Relaxed point defects in TlNa7Cl8 (P4/mmm)

Each is one defect in a periodic cell, named by the atoms that it adds and removes. Nearby atoms may have rearranged, and its site needn't be the most stable one. Unless it was free, the lattice is the bulk crystal's, which may come from another functional.

One Cl vacancy (Cl23Na21Tl3, charge +1), loosely relaxed in r2SCAN+rVV10:
47
Lattice="0 -8.0609 -5.7666 8.0609 0 -5.7666 8.0609 -8.0609 5.7666" pbc="T T T"
Tl 8.069 -8.066 -11.036
Na 10.289 -10.29 -8.643
Cl 4.131 -8.047 -8.649
Cl 8.045 -4.135 -8.649
Tl 8.049 -8.053 -6.272
Cl 14.014 -14.015 -5.753
Na 8.062 -12.094 -5.759
Na 12.089 -12.091 -5.772
Cl 5.937 -10.167 -5.771
Cl 10.165 -10.166 -5.79
Na 4.029 -8.06 -5.773
Na 12.093 -8.061 -5.761
Cl 2.12 -5.956 -5.772
Cl 5.929 -5.93 -5.766
Cl 10.164 -5.939 -5.77
Na 8.06 -4.031 -5.773
Cl 5.956 -2.121 -5.772
Cl 8.032 -8.034 -3.217
Na 10.08 -14.059 -2.866
Na 13.889 -13.892 -2.902
Cl 8.059 -12.091 -2.887
Cl 12.014 -12.015 -2.88
Na 6.037 -10.127 -2.908
Na 10.066 -10.068 -2.902
Na 14.058 -10.082 -2.866
Cl 3.926 -8.076 -2.895
Cl 12.09 -8.061 -2.887
Na 6.015 -6.022 -2.918
Na 10.126 -6.037 -2.908
Na 2.169 -5.893 -2.885
Cl 4.028 -4.03 -2.889
Cl 8.073 -3.927 -2.894
Na 5.89 -2.17 -2.886
Na 2.038 -2.041 -2.864
Cl 5.926 -5.926 -0.051
Na 8.06 -12.09 -0.01
Na 12.078 -12.079 -0.019
Cl 5.923 -10.199 -0.005
Cl 10.19 -10.192 0.04
Tl 8.06 -8.061 -0.002
Na 12.089 -8.06 -0.009
Cl 10.196 -5.923 -0.005
Na 4.036 -4.036 0.008
Cl 2.125 -2.127 -0.013
Na 6.049 -6.049 2.895
Cl 4.103 -4.104 2.868
Cl 8.085 -8.087 3.21

One Cl vacancy (Cl23Na21Tl3, charge -1), relaxed in r2SCAN+rVV10:
47
Lattice="0 -8.0609 -5.7666 8.0609 0 -5.7666 8.0609 -8.0609 5.7666" pbc="T T T"
Tl 8.07 -8.061 -10.839
Na 10.094 -10.096 -8.648
Tl 8.051 -8.058 -6.472
Cl 13.971 -13.972 -5.763
Na 8.057 -12.077 -5.777
Na 12.087 -12.089 -5.771
Cl 5.912 -10.216 -5.797
Cl 10.206 -10.208 -5.781
Na 4.029 -8.06 -5.772
Na 12.077 -8.06 -5.775
Cl 5.911 -5.909 -5.802
Cl 10.209 -5.918 -5.791
Na 8.06 -4.031 -5.772
Cl 5.908 -2.143 -5.751
Cl 2.144 -5.906 -5.744
Na 6.058 -10.08 -2.956
Cl 8.076 -8.078 -2.981
Na 6.055 -6.056 -2.962
Na 10.076 -6.058 -2.952
Na 14.079 -14.079 -2.893
Cl 8.059 -12.091 -2.888
Cl 12.078 -12.079 -2.888
Na 10.072 -10.074 -2.935
Cl 4.084 -8.067 -2.887
Cl 12.09 -8.061 -2.888
Na 2.046 -6.015 -2.885
Cl 8.062 -4.083 -2.886
Cl 4.028 -4.03 -2.889
Na 6.013 -2.05 -2.885
Na 10.062 -14.106 -2.819
Na 14.107 -10.063 -2.825
Na 2.001 -2.003 -2.809
Na 8.059 -12.102 0
Na 12.087 -12.09 -0.003
Cl 5.915 -10.206 -0.006
Cl 10.202 -10.201 -0.005
Tl 8.059 -8.06 -0.004
Na 12.102 -8.058 0
Cl 5.916 -5.919 -0.004
Cl 10.202 -5.915 -0.006
Na 4.029 -4.032 -0.005
Cl 2.145 -2.151 0.029
Cl 8.057 -12.039 2.876
Cl 12.037 -8.058 2.878
Na 6.046 -6.048 2.92
Cl 4.04 -4.041 2.88
Cl 8.043 -8.043 2.972

One Cl vacancy (Cl23Na21Tl3, charge -2, atomic moments summing to 1 μB), relaxed in r2SCAN+rVV10:
47
Lattice="0 -8.0609 -5.7666 8.0609 0 -5.7666 8.0609 -8.0609 5.7666" pbc="T T T"
Tl 8.056 -8.062 -10.181
Na 10.184 -10.185 -8.669
Tl 8.064 -8.06 -7.123
Cl 13.949 -13.951 -5.83
Na 12.088 -12.089 -5.771
Na 8.053 -11.984 -5.798
Na 4.029 -8.061 -5.772
Na 11.982 -8.053 -5.797
Na 8.059 -4.03 -5.772
Cl 5.894 -10.229 -5.716
Cl 10.229 -10.23 -5.713
Cl 5.893 -5.893 -5.728
Cl 10.229 -5.894 -5.713
Cl 8.108 -8.104 -3.082
Na 6.093 -10.071 -2.961
Na 6.107 -6.105 -2.987
Na 10.081 -6.086 -2.952
Na 13.999 -13.998 -2.868
Cl 8.058 -12.09 -2.889
Cl 12.057 -12.063 -2.898
Na 10.07 -10.074 -2.943
Cl 4.164 -8.07 -2.87
Cl 12.089 -8.06 -2.889
Na 2.101 -5.959 -2.884
Cl 8.072 -4.165 -2.868
Cl 4.029 -4.03 -2.886
Na 5.957 -2.104 -2.884
Na 10.024 -14.108 -2.819
Na 14.099 -10.034 -2.83
Na 1.95 -1.959 -2.787
Cl 10.224 -13.953 -0.058
Cl 13.951 -10.226 -0.063
Na 8.06 -12.199 0.018
Na 12.086 -12.087 -0.009
Cl 5.924 -10.195 -0.008
Cl 10.192 -10.196 -0.01
Tl 8.059 -8.061 -0.004
Na 12.198 -8.063 0.02
Cl 5.926 -5.926 0
Cl 10.193 -5.924 -0.004
Na 4.034 -4.034 0.007
Cl 2.164 -2.167 -0.045
Cl 8.046 -11.957 2.858
Cl 11.954 -8.051 2.861
Na 6.046 -6.048 2.926
Cl 4.062 -4.059 2.891
Cl 8.01 -8.017 3.074

One Tl vacancy (Cl24Na21Tl2, charge -1), relaxed in r2SCAN+rVV10:
47
Lattice="0 -8.0609 -5.7666 8.0609 0 -5.7666 8.0609 -8.0609 5.7666" pbc="T T T"
Cl 8.068 -8.066 -8.941
Na 10.06 -10.059 -8.757
Tl 8.059 -8.05 -5.924
Cl 14.042 -14.041 -5.775
Na 12.134 -12.134 -5.752
Cl 5.921 -10.197 -5.78
Cl 10.219 -10.217 -5.779
Na 3.915 -8.058 -5.782
Cl 2.1 -5.966 -5.77
Cl 5.932 -5.929 -5.778
Cl 10.2 -5.916 -5.779
Na 4.033 -4.032 -5.77
Na 8.061 -3.912 -5.777
Na 14.124 -14.122 -2.985
Na 2.004 -6.044 -2.992
Na 6.048 -2.001 -2.998
Cl 8.065 -12.08 -2.906
Cl 12.098 -12.097 -2.888
Na 6.004 -10.117 -2.885
Na 10.114 -10.113 -2.869
Cl 4.048 -8.06 -2.87
Cl 8.063 -8.062 -2.893
Cl 12.081 -8.064 -2.907
Na 6.011 -6.007 -2.908
Na 10.117 -6.003 -2.885
Cl 0.005 -4.034 -2.888
Cl 4.031 -4.028 -2.887
Cl 8.064 -4.045 -2.869
Cl 4.036 -0.004 -2.888
Na 10.089 -14.126 -2.779
Na 14.127 -10.088 -2.781
Na 2.008 -2.008 -2.794
Na 8.064 -12.215 0.005
Cl 5.927 -10.209 0.004
Cl 10.199 -10.197 0.001
Cl 14.029 -10.158 -0.006
Na 4.031 -8.059 -0.004
Na 12.215 -8.062 0.005
Cl 5.91 -5.905 0.005
Cl 10.208 -5.925 0.004
Na 3.993 -3.992 -0.02
Na 8.062 -4.029 -0.004
Cl 2.088 -2.084 -0.001
Tl 8.071 -8.071 0.145
Cl 4.032 -4.03 2.879
Na 6.063 -6.062 2.987
Cl 8.062 -8.059 3.17

One interstitial Cl atom (Cl25Na21Tl3, charge +1), loosely relaxed in r2SCAN+rVV10:
49
Lattice="0 -8.0609 -5.7666 8.0609 0 -5.7666 8.0609 -8.0609 5.7666" pbc="T T T"
Cl 8.086 -9.197 -8.654
Cl 8.033 -7.046 -8.653
Na 10.528 -10.253 -8.643
Cl 8.031 -4.158 -8.644
Cl 13.951 -14.006 -5.759
Na 12.096 -12.095 -5.764
Cl 5.894 -10.175 -5.755
Cl 10.244 -10.176 -5.78
Na 4.036 -8.055 -5.769
Cl 2.167 -5.942 -5.78
Na 8.061 -4.029 -5.777
Na 8.065 -12.044 -5.736
Tl 8.061 -8.055 -5.693
Cl 5.908 -5.893 -5.736
Cl 10.219 -5.919 -5.73
Na 10.044 -14.033 -2.892
Na 13.705 -13.912 -2.893
Cl 8.065 -12.081 -2.884
Cl 11.959 -11.986 -2.888
Na 6.088 -10.125 -2.865
Na 13.989 -10.097 -2.887
Na 10.073 -10.044 -2.869
Cl 4.102 -8.075 -2.875
Cl 12.105 -8.063 -2.887
Cl 8.093 -7.948 -2.92
Na 2.368 -5.955 -2.875
Na 6.013 -6.004 -2.895
Na 10.218 -6.043 -2.873
Cl 4.029 -4.032 -2.884
Cl 8.094 -3.844 -2.892
Na 2.013 -2.069 -2.889
Na 5.639 -2.077 -2.903
Cl 5.96 -5.899 -0.057
Na 8.062 -12.139 -0.019
Na 12.066 -12.075 -0.034
Cl 5.943 -10.228 0.017
Cl 10.176 -10.214 0.047
Cl 13.956 -10.199 -0.028
Na 4.066 -8.053 0.035
Tl 8.062 -8.059 -0.017
Na 12.059 -8.057 -0.038
Cl 10.177 -5.886 -0.028
Na 4.059 -4.053 0.025
Cl 2.168 -2.165 -0.032
Cl 8.034 -8.138 2.9
Cl 12.007 -8.021 2.874
Na 6.062 -6.059 2.875
Cl 4.175 -4.135 2.883
Tl 8.064 -8.069 5.721

One interstitial Cl atom (Cl25Na21Tl3, charge -1), loosely relaxed in r2SCAN+rVV10:
49
Lattice="0 -8.0609 -5.7666 8.0609 0 -5.7666 8.0609 -8.0609 5.7666" pbc="T T T"
Cl 7.323 -8.055 -8.712
Cl 12.1 -12.086 -8.612
Na 10.071 -10.319 -8.52
Na 3.918 -7.988 -5.993
Tl 8.099 -8.04 -5.944
Cl 13.951 -14.059 -5.814
Na 12.072 -12.165 -5.752
Cl 10.222 -10.235 -5.751
Cl 5.836 -10.094 -5.805
Cl 5.865 -5.915 -5.797
Na 7.989 -4.059 -5.807
Na 8.078 -12.027 -5.746
Tl 0.201 -8.084 -5.682
Cl 10.274 -5.947 -5.717
Na 12.091 -8.102 -5.517
Cl 2.595 -8.075 -3.744
Cl 8.507 -8.03 -3.059
Na 9.97 -14.073 -3.042
Na 13.864 -13.997 -2.987
Na 6.068 -10.246 -3.023
Na 6.105 -5.866 -3.023
Cl 4.013 -4.069 -2.977
Cl 16.042 -12.182 -2.908
Cl 12.03 -12.074 -2.919
Cl 8.074 -12.015 -2.896
Na 10.215 -6.001 -2.869
Cl 8.042 -4.006 -2.897
Na 5.786 -2.078 -2.946
Na 10.168 -10.127 -2.835
Na 14.104 -10.125 -2.8
Cl 12.179 -8.071 -2.806
Na 2 -5.82 -2.731
Cl 5.189 -8.04 -2.062
Cl 10.105 -13.786 -0.356
Cl 2.024 -2.396 -0.375
Tl 7.759 -8.06 -0.222
Na 12.038 -12.047 -0.071
Cl 10.121 -5.934 -0.062
Na 8.03 -12.124 -0.018
Cl 13.967 -10.213 -0.021
Cl 10.141 -10.136 -0.028
Na 12.061 -8.073 -0.002
Na 4.038 -4.009 -0.01
Cl 5.962 -10.424 0.274
Cl 6.023 -5.662 0.278
Na 9.951 -10.101 2.721
Cl 7.993 -8.066 2.802
Cl 11.849 -8.055 2.783
Na 6.077 -6.028 2.959

One interstitial Cl atom (Cl25Na21Tl3, charge -2, atomic moments summing to 0.3 μB), loosely relaxed in r2SCAN+rVV10:
49
Lattice="0 -8.0609 -5.7666 8.0609 0 -5.7666 8.0609 -8.0609 5.7666" pbc="T T T"
Cl 7.278 -8.117 -8.76
Cl 8.051 -4.167 -8.726
Cl 12.067 -11.908 -8.538
Na 9.957 -10.043 -8.24
Na 4.251 -8.002 -6.132
Cl 5.866 -10.286 -6.001
Tl 8.181 -8.044 -5.952
Cl 5.878 -5.719 -6.025
Cl 13.958 -14.067 -5.797
Na 8.025 -4.001 -5.826
Na 12.091 -12.183 -5.738
Tl 0.292 -8.07 -5.674
Cl 10.147 -10.465 -5.498
Na 11.82 -8.107 -5.505
Cl 10.186 -5.76 -5.505
Cl 2.79 -8.121 -3.975
Na 6.227 -6.075 -3.326
Na 6.067 -10.066 -3.237
Na 9.952 -14.051 -3.044
Na 13.922 -13.988 -3.024
Cl 4.009 -4.222 -3.027
Na 5.798 -2.197 -2.992
Cl 12.049 -12.086 -2.897
Cl 7.977 -11.982 -2.859
Cl 8.638 -7.995 -2.921
Cl 8.038 -4.006 -2.885
Na 10.149 -10.169 -2.787
Na 14.117 -10.117 -2.772
Cl 12.201 -8.057 -2.79
Na 10.241 -5.89 -2.801
Na 1.997 -6.081 -2.534
Cl 5.155 -7.997 -1.953
Cl 2.031 -2.361 -0.525
Cl 10.061 -13.741 -0.402
Tl 7.682 -8.05 -0.184
Na 12.003 -12.022 -0.056
Na 7.99 -12.101 -0.027
Cl 13.957 -10.165 -0.029
Cl 10.127 -10.112 -0.036
Na 12.062 -8.067 -0.021
Cl 10.134 -5.985 -0.029
Na 8 -4.059 0.018
Na 3.995 -4.003 -0.012
Cl 5.939 -10.413 0.342
Cl 5.927 -5.709 0.422
Na 9.96 -10.128 2.645
Cl 11.839 -8.061 2.73
Cl 7.995 -8.058 2.826
Na 6.04 -5.99 3.037

One interstitial Na atom (Cl24Na22Tl3, charge +1), loosely relaxed in r2SCAN+rVV10:
49
Lattice="0 -8.0609 -5.7666 8.0609 0 -5.7666 8.0609 -8.0609 5.7666" pbc="T T T"
Cl 8.056 -8.052 -8.71
Na 10.106 -10.411 -8.291
Na 4.455 -8.065 -6.153
Cl 13.946 -13.946 -5.787
Cl 6.008 -10.212 -5.787
Tl 8.151 -8.019 -5.799
Cl 5.955 -5.88 -5.78
Na 12.08 -12.087 -5.695
Na 12.099 -8.059 -5.671
Cl 10.222 -5.845 -5.654
Na 8.051 -3.987 -5.728
Cl 10.194 -10.22 -5.627
Na 2.118 -8.081 -4.401
Na 10.092 -14.066 -2.938
Na 14.082 -13.993 -2.936
Cl 4.053 -12.105 -2.859
Cl 8.05 -12.111 -2.859
Cl 12.073 -12.114 -2.864
Na 6.037 -10.15 -2.86
Na 14.023 -10.134 -2.935
Cl 8.025 -8.08 -2.948
Cl 12.097 -8.069 -2.851
Na 6.01 -6.006 -2.877
Cl 8.049 -4.061 -2.864
Cl 4.057 -3.993 -2.879
Na 6.043 -2.102 -2.944
Na 10.1 -10.146 -2.815
Cl 4.054 -8.071 -2.752
Na 10.115 -6.054 -2.845
Na 2.037 -5.693 -2.578
Tl 15.753 -8.081 -0.196
Tl 8.037 -8.067 -0.064
Cl 2.176 -2.109 -0.094
Cl 10.178 -14.023 -0.049
Na 8.03 -12.063 -0.016
Na 12.045 -12.13 -0.006
Cl 13.907 -10.251 -0.027
Cl 5.893 -10.201 0.009
Cl 10.177 -10.233 0.009
Na 12.004 -8.064 -0.043
Cl 5.904 -5.923 -0.001
Cl 10.189 -5.902 -0.021
Na 8.048 -4.077 0.071
Na 4.083 -3.991 0.058
Na 10.124 -10.054 2.812
Cl 8.08 -8.041 2.811
Cl 12.152 -8.047 2.75
Na 6.003 -5.998 2.844
Cl 8.042 -12.028 2.901

One interstitial Tl atom (Cl24Na21Tl4, charge +1), loosely relaxed in r2SCAN+rVV10:
49
Lattice="0 -8.0609 -5.7666 8.0609 0 -5.7666 8.0609 -8.0609 5.7666" pbc="T T T"
Na 9.995 -10.149 -8.693
Cl 7.929 -8.102 -8.53
Cl 5.733 -5.879 -6.224
Na 3.861 -8.102 -5.962
Na 7.993 -4.003 -5.958
Cl 13.845 -13.996 -5.86
Cl 10.257 -5.909 -5.934
Na 11.934 -12.1 -5.832
Cl 5.847 -10.066 -5.787
Cl 10.068 -10.139 -5.792
Na 12.027 -8.112 -5.833
Tl 7.972 -7.882 -5.701
Tl 7.957 -0.018 -5.667
Na 7.939 -11.739 -5.43
Tl 5.645 -6.084 -3.321
Na 10.425 -6.052 -3.219
Na 13.939 -14.105 -3.13
Cl 8.102 -3.943 -3.108
Cl 11.98 -12.121 -3.003
Cl 16.023 -12.092 -2.994
Cl 12.139 -8.104 -2.969
Na 1.872 -6.017 -2.959
Cl 3.829 -3.906 -2.965
Na 5.903 -2.005 -2.97
Na 10.04 -14.079 -2.89
Na 10.165 -10.169 -2.878
Na 13.975 -10.204 -2.89
Na 5.93 -10.104 -2.86
Cl 3.735 -8.224 -2.948
Cl 8.016 -12.076 -2.786
Cl 8.278 -8.283 -2.773
Na 7.952 -5.989 -1.524
Na 11.963 -12.058 -0.163
Cl 13.891 -10.235 -0.063
Na 12.006 -8.094 -0.079
Cl 10.067 -5.943 -0.071
Na 4.006 -3.948 -0.066
Cl 2.041 -2.153 -0.098
Cl 10.139 -14 -0.01
Na 7.967 -12.167 -0.013
Cl 5.778 -10.26 -0.04
Cl 10.111 -10.213 -0.028
Cl 5.954 -5.785 0.136
Tl 7.902 -8.369 0.205
Cl 11.966 -8.074 2.752
Cl 4.011 -4.002 2.829
Na 9.979 -10.069 2.852
Na 6.019 -6.004 2.927
Cl 8.021 -8.054 2.987

Cl in place of one Na atom (Cl25Na20Tl3, charge +2), loosely relaxed in r2SCAN+rVV10:
48
Lattice="0 -8.0609 -5.7666 8.0609 0 -5.7666 8.0609 -8.0609 5.7666" pbc="T T T"
Tl 8.127 -7.987 -11.381
Na 10.166 -10.112 -8.673
Cl 8.051 -8.1 -8.325
Cl 14.005 -14.02 -5.809
Na 12.1 -12.095 -5.771
Cl 6.139 -9.994 -5.78
Cl 9.975 -10.011 -5.768
Tl 8.075 -8.08 -5.753
Cl 5.968 -2.19 -5.771
Na 3.961 -8.051 -5.655
Cl 6.147 -6.179 -5.744
Cl 9.931 -6.182 -5.588
Na 8.074 -4.012 -5.646
Cl 8.057 -8.15 -3.179
Na 13.936 -14.204 -2.984
Na 10.106 -14.034 -2.978
Na 6.05 -2.025 -2.951
Cl 15.793 -12.226 -2.863
Cl 8.058 -12.064 -2.94
Cl 12.158 -12.088 -2.929
Na 13.969 -9.973 -2.88
Cl 4.139 -8.203 -2.857
Cl 12.013 -8.051 -2.895
Cl 1.929 -4.344 -2.873
Cl 4.234 -4.178 -2.892
Cl 12.05 -4.053 -2.891
Cl 4.091 -0.038 -2.913
Na 5.975 -10.227 -2.816
Na 10.165 -10.171 -2.824
Na 6.024 -6.206 -2.815
Na 10.115 -5.99 -2.786
Cl 7.998 -4.064 -2.84
Cl 10.236 -14.033 -0.274
Na 8.112 -12.149 -0.135
Na 12.095 -12.136 -0.12
Na 4.055 -8.059 -0.05
Tl 8.048 -8.073 -0.076
Cl 5.933 -10.21 0.033
Cl 10.193 -10.188 0.032
Na 12.112 -8.078 -0.043
Cl 5.881 -5.914 0.015
Cl 10.176 -5.897 0.006
Na 8.024 -4.086 0.009
Cl 2.155 -2.17 -0.016
Na 3.977 -4.087 0.073
Na 10.089 -9.747 2.888
Cl 7.988 -8.035 2.906
Na 5.976 -6.011 2.891

Cl in place of one Na atom (Cl25Na20Tl3, charge +4), loosely relaxed in r2SCAN+rVV10:
48
Lattice="0 -8.0609 -5.7666 8.0609 0 -5.7666 8.0609 -8.0609 5.7666" pbc="T T T"
Tl 8.078 -8.041 -11.472
Cl 8.052 -8.08 -8.685
Na 5.919 -6.172 -8.651
Na 10.155 -10.071 -8.629
Cl 4.05 -8.063 -8.608
Na 12.089 -12.093 -5.795
Cl 6.239 -9.904 -5.846
Cl 9.915 -9.948 -5.825
Tl 8.085 -8.084 -5.766
Cl 6.178 -6.232 -5.793
Na 4.004 -4.135 -5.81
Cl 14.273 -14.264 -5.705
Cl 9.871 -6.245 -5.689
Cl 6.225 -1.839 -5.708
Na 4.016 -8.079 -5.628
Na 8.033 -4.079 -5.587
Cl 8.08 -8.146 -3.132
Na 10.13 -14.021 -2.956
Na 13.923 -9.988 -2.968
Cl 4.264 -4.132 -2.96
Cl 12.035 -4.038 -2.964
Cl 8.074 -12.12 -2.924
Cl 4.166 -8.221 -2.893
Cl 12.046 -8.039 -2.904
Cl 7.999 -4.071 -2.855
Na 6.071 -1.996 -2.881
Cl 12.179 -12.132 -2.813
Na 6.018 -10.225 -2.825
Na 10.15 -10.152 -2.842
Na 6.041 -6.22 -2.791
Na 10.106 -6 -2.797
Cl 1.911 -4.302 -2.823
Cl 15.804 -12.182 -2.728
Cl 9.924 -14.293 -0.082
Na 8.086 -12.058 -0.132
Na 4.086 -8.074 -0.106
Na 12.023 -8.046 -0.067
Cl 5.945 -10.273 0.026
Cl 10.245 -10.235 -0.006
Tl 8.038 -8.064 -0.02
Cl 5.879 -5.913 -0.014
Cl 10.232 -5.915 0.021
Na 3.923 -4.116 0.009
Na 8.05 -4.144 -0.01
Cl 1.846 -1.887 0.034
Na 10.118 -9.733 2.726
Na 5.944 -5.983 2.785
Cl 7.986 -8.063 3.162

Cl in place of one Na atom (Cl25Na20Tl3, charge -2), relaxed in r2SCAN+rVV10:
48
Lattice="0 -8.0609 -5.7666 8.0609 0 -5.7666 8.0609 -8.0609 5.7666" pbc="T T T"
Tl 8.225 -7.878 -10.96
Na 10.453 -10.28 -8.77
Cl 8.108 -9.404 -8.485
Cl 8.564 -6.159 -8.4
Na 8.34 -4.235 -6.426
Tl 8.111 -7.913 -6.02
Na 8.047 -11.977 -5.869
Na 4.041 -7.981 -5.793
Cl 5.884 -5.831 -5.806
Cl 14.018 -13.883 -5.746
Na 12.122 -12.026 -5.741
Cl 5.881 -10.199 -5.735
Cl 10.232 -10.175 -5.684
Na 4.056 -3.94 -5.713
Cl 10.317 -5.915 -5.373
Cl 4.107 -8.182 -2.972
Na 5.83 -2.34 -2.954
Cl 12.197 -16.047 -2.925
Na 10.14 -13.977 -2.923
Na 14.04 -13.819 -2.907
Cl 8.098 -12.031 -2.914
Cl 12.111 -11.934 -2.912
Na 6.075 -10.12 -2.931
Na 10.118 -10.045 -2.897
Na 5.854 -6.129 -2.949
Cl 3.891 -4.073 -2.898
Cl 4.139 -12.174 -2.806
Cl 8.083 -8.213 -2.837
Cl 12.079 -7.953 -2.815
Na 13.951 -9.786 -2.745
Na 10.061 -6.124 -2.731
Cl 7.946 -4.555 -2.749
Cl 10.302 -13.891 -0.268
Cl 5.829 -10.064 -0.139
Cl 10.311 -10.078 -0.082
Na 3.954 -7.989 -0.129
Na 4.037 -4.055 -0.093
Cl 2.176 -2.119 -0.107
Na 8.2 -12.097 0.017
Cl 14.022 -10.087 -0.008
Na 12.191 -7.982 0.015
Cl 5.912 -5.952 0.058
Cl 10.252 -5.903 0.073
Tl 8.041 -8.097 0.167
Cl 7.928 -11.201 2.537
Na 10.191 -9.916 2.86
Na 6.073 -5.95 2.919
Cl 8.088 -7.737 3.171

Cl in place of one Tl atom (Cl25Na21Tl2, charge -2), loosely relaxed in r2SCAN+rVV10:
48
Lattice="0 -8.0609 -5.7666 8.0609 0 -5.7666 8.0609 -8.0609 5.7666" pbc="T T T"
Na 10.126 -10.013 -8.733
Cl 8.25 -7.93 -8.657
Cl 8.038 -3.958 -8.56
Na 8.042 -12.038 -5.782
Na 3.875 -8.144 -5.802
Tl 7.993 -7.991 -5.826
Cl 5.667 -6.178 -5.819
Na 7.996 -3.446 -5.777
Cl 13.921 -13.777 -5.737
Na 12.039 -12.002 -5.731
Cl 5.953 -10.229 -5.709
Cl 10.186 -10.124 -5.749
Cl 10.253 -5.953 -5.681
Cl 5.379 -2.837 -5.735
Na 6.289 -1.764 -3.423
Na 5.984 -5.943 -2.986
Na 10.123 -14.101 -2.904
Na 14.111 -14.056 -2.948
Cl 11.982 -12.157 -2.933
Cl 4.05 -12.063 -2.872
Cl 8.061 -12.045 -2.904
Na 6.036 -10.086 -2.883
Cl 8.143 -7.994 -2.871
Na 2.017 -6.029 -2.888
Na 10.162 -5.963 -2.881
Cl 8.058 -3.947 -2.94
Na 2.109 -2.026 -2.855
Na 10.146 -10.106 -2.813
Cl 4.084 -8.057 -2.845
Cl 12.185 -8.066 -2.808
Cl 3.932 -4.142 -2.82
Na 14.357 -9.858 -2.345
Na 11.628 -12.526 -0.058
Cl 10.133 -5.817 -0.072
Cl 9.834 -14.314 -0.007
Na 7.99 -12.184 0.043
Cl 10.024 -10.367 0.017
Cl 5.887 -10.124 -0.042
Cl 15.356 -8.671 -0.028
Na 12.666 -8.174 0.009
Tl 8.116 -8.092 0.033
Na 4.063 -8.028 0.024
Cl 5.969 -5.92 0.014
Na 4.075 -4.062 -0.011
Cl 2.267 -2.155 -0.001
Cl 12.179 -8.099 2.776
Cl 8.294 -7.956 2.836
Na 6.165 -6.047 3.063

Cl in place of one Tl atom (Cl25Na21Tl2, charge -1, atomic moments summing to 0.9 μB), loosely relaxed in r2SCAN+rVV10:
48
Lattice="0 -8.0609 -5.7666 8.0609 0 -5.7666 8.0609 -8.0609 5.7666" pbc="T T T"
Cl 8.053 -8.097 -8.999
Na 10.084 -10.058 -8.717
Cl 4.07 -8.026 -8.569
Tl 8.056 -8.005 -5.987
Na 12.137 -12.055 -5.772
Cl 5.865 -5.957 -5.772
Cl 14.034 -13.907 -5.721
Na 8.112 -12.108 -5.708
Cl 5.945 -10.228 -5.663
Cl 10.225 -10.174 -5.744
Na 3.912 -8.035 -5.727
Cl 10.164 -5.91 -5.711
Na 3.824 -4.216 -5.739
Na 7.983 -3.695 -5.748
Cl 5.593 -2.443 -5.103
Na 14.142 -14.123 -2.954
Na 14.071 -10.119 -3.034
Cl 8.044 -8.044 -3.039
Na 1.945 -6.083 -2.961
Cl 4.066 -12.083 -2.852
Cl 16.105 -12.084 -2.869
Cl 8.087 -12.044 -2.87
Na 6.014 -10.101 -2.881
Na 10.112 -10.087 -2.86
Cl 12.083 -8.053 -2.891
Na 5.977 -5.968 -2.919
Na 10.142 -5.978 -2.879
Na 10.212 -14.009 -2.823
Cl 12.121 -12.047 -2.848
Cl 4.038 -8.057 -2.84
Cl 8.086 -4.042 -2.781
Na 2.04 -1.998 -2.752
Cl 3.907 -4.133 -2.744
Na 6.067 -1.99 -2.599
Cl 15.193 -8.965 -0.897
Tl 8.165 -8.008 -0.107
Cl 10.023 -14.139 -0.016
Na 8.079 -12.179 0.021
Cl 10.145 -10.243 0.004
Cl 5.944 -10.126 -0.032
Na 12.402 -8.106 0.039
Na 4.017 -8 0.013
Cl 5.941 -5.924 0.039
Cl 10.282 -5.894 -0.004
Na 4.013 -4.048 0.057
Cl 2.19 -2.1 0.057
Cl 8.325 -7.814 2.711
Na 6.098 -6.056 3.031

Na in place of one Cl atom (Cl23Na22Tl3, charge +2), relaxed in r2SCAN+rVV10:
48
Lattice="0 -8.0609 -5.7666 8.0609 0 -5.7666 8.0609 -8.0609 5.7666" pbc="T T T"
Cl 8.059 -8.066 -8.778
Na 10.047 -10.153 -8.648
Cl 8.009 -4.184 -8.598
Na 11.978 -12.062 -5.896
Cl 5.073 -5.902 -5.876
Cl 13.997 -14.055 -5.758
Cl 9.946 -10.089 -5.839
Tl 7.803 -7.786 -5.808
Na 8.189 -3.893 -5.779
Cl 6.362 -1.713 -5.752
Cl 6.059 -10.293 -5.676
Na 4.139 -8.417 -5.693
Na 12.002 -8.071 -5.718
Cl 10.192 -5.932 -5.681
Na 4.641 -3.479 -5.067
Na 9.891 -14.523 -3.539
Cl 12.035 -12.132 -3.139
Na 10.054 -10.162 -3.044
Na 10.086 -6.061 -2.973
Cl 7.924 -4.125 -3.025
Na 13.946 -14.132 -2.936
Na 13.976 -10.156 -2.853
Cl 7.969 -8.222 -2.929
Cl 3.937 -8.068 -2.899
Cl 12.01 -8.149 -2.872
Cl 12.097 -4.057 -2.887
Na 5.889 -10.102 -2.846
Na 1.984 -2.194 -2.773
Na 5.94 -6.123 -2.741
Na 6.138 -1.961 -2.707
Na 2.039 -6.066 -2.584
Cl 4.045 -4.065 -2.619
Cl 8.367 -12.51 -2.496
Na 10.74 -13.01 -1.069
Cl 10.158 -5.952 -0.289
Na 8.059 -4.111 -0.203
Na 12.185 -8.037 -0.109
Tl 8.541 -15.594 -0.036
Cl 5.782 -10.129 -0.026
Tl 8.134 -8.274 -0.031
Cl 2.111 -2.083 0.042
Cl 10.29 -10.668 0.109
Cl 6.038 -6.072 0.081
Na 4.092 -4.087 0.138
Na 7.696 -11.964 0.169
Cl 11.968 -8.152 2.839
Na 5.979 -6.123 2.929
Cl 7.98 -8.283 3.001
